Relaxed structures: Pnnm PtGe2(010) on Fm-3m Cu(100)

2 cells of PtGe2(010) on 5 of Cu(100), with [001] along [01-3]; the film is strained by −2.0% and −4.0% in the plane and +2.3% along its normal. The learned potential PET-MAD placed the film on the substrate, for up to three pairs of terminations. DFT then relaxed up to 6 Å on each side of the interface, with the rest of the substrate held and the rest of the film rigid, and the same atoms of each slab alone.

The interface (35 Cu, 16 Ge and 8 Pt atoms), relaxed in r2SCAN+rVV10:
59
Lattice="2.5239 5.0479 0 -5.0479 2.5239 0 0 0 38.4" pbc="T T F"
Cu -2.524 2.523 7.415
Cu 0 2.523 7.415
Cu -2.524 5.047 7.415
Cu 0 5.047 7.415
Cu -2.524 7.57 7.415
Cu -1.263 1.261 9.133
Cu -3.787 3.784 9.133
Cu -1.263 3.784 9.133
Cu 1.261 3.784 9.133
Cu -1.263 6.308 9.133
Cu 0.001 0.001 10.911
Cu -2.523 2.525 10.911
Cu 0.001 2.525 10.911
Cu -2.523 5.049 10.911
Cu 0.001 5.049 10.911
Cu -1.262 1.262 12.665
Cu -3.786 3.786 12.665
Cu -1.262 3.786 12.665
Cu 1.262 3.786 12.665
Cu -1.262 6.31 12.665
Cu -5.046 2.524 14.44
Cu -2.518 2.519 14.44
Cu -2.53 5.054 14.43
Cu 0.002 2.529 14.457
Cu -0.006 5.047 14.456
Cu -1.263 1.257 16.2
Cu -3.762 3.779 16.213
Cu -1.288 3.81 16.216
Cu 1.285 3.781 16.234
Cu -1.29 6.315 16.234
Cu 0.02 2.49 17.883
Cu 0.004 5.084 17.936
Cu -2.589 2.563 18.006
Cu -2.489 7.539 18.076
Cu -2.532 5.052 18.167
Ge -1.273 1.342 19.7
Ge -0.078 3.755 19.896
Pt -1.15 5.98 20.403
Pt -2.469 3.47 20.57
Ge -4.78 3.014 21.37
Ge -3.432 5.571 21.436
Ge -0.377 5.59 22.806
Ge -1.642 3.07 22.888
Pt -0.562 0.935 23.685
Pt 0.726 3.46 23.711
Ge -3.269 3.863 24.543
Ge -1.973 6.39 24.515
Ge -1.39 1.356 26.009
Ge -0.128 3.88 26.009
Pt -2.45 3.463 26.873
Pt -1.188 5.987 26.873
Ge 0.236 0.542 27.665
Ge 1.498 3.066 27.665
Ge -1.67 3.074 29.267
Ge -0.408 5.598 29.267
Pt -0.54 0.927 29.947
Pt 0.722 3.451 29.947
Ge -3.295 3.88 31.018
Ge -2.033 6.404 31.018

The strained slab of Pnnm PtGe2(010) alone (16 Ge and 8 Pt atoms), relaxed in r2SCAN+rVV10:
24
Lattice="2.5239 5.0479 0 -5.0479 2.5239 0 0 0 25.6" pbc="T T F"
Ge -1.41 1.375 7.113
Ge -0.148 3.898 7.113
Pt -2.426 3.46 8.16
Pt -1.164 5.984 8.16
Ge 0.209 0.565 8.821
Ge 1.471 3.089 8.821
Ge -1.646 3.07 10.425
Ge -0.384 5.594 10.425
Pt -0.561 0.951 11.204
Pt 0.701 3.475 11.204
Ge -3.28 3.888 12.068
Ge -2.018 6.412 12.068
Ge -1.39 1.366 13.535
Ge -0.128 3.89 13.535
Pt -2.451 3.473 14.4
Pt -1.189 5.997 14.4
Ge 0.235 0.552 15.191
Ge 1.497 3.076 15.191
Ge -1.671 3.084 16.793
Ge -0.409 5.608 16.793
Pt -0.541 0.937 17.473
Pt 0.721 3.461 17.473
Ge -3.296 3.89 18.545
Ge -2.034 6.414 18.545
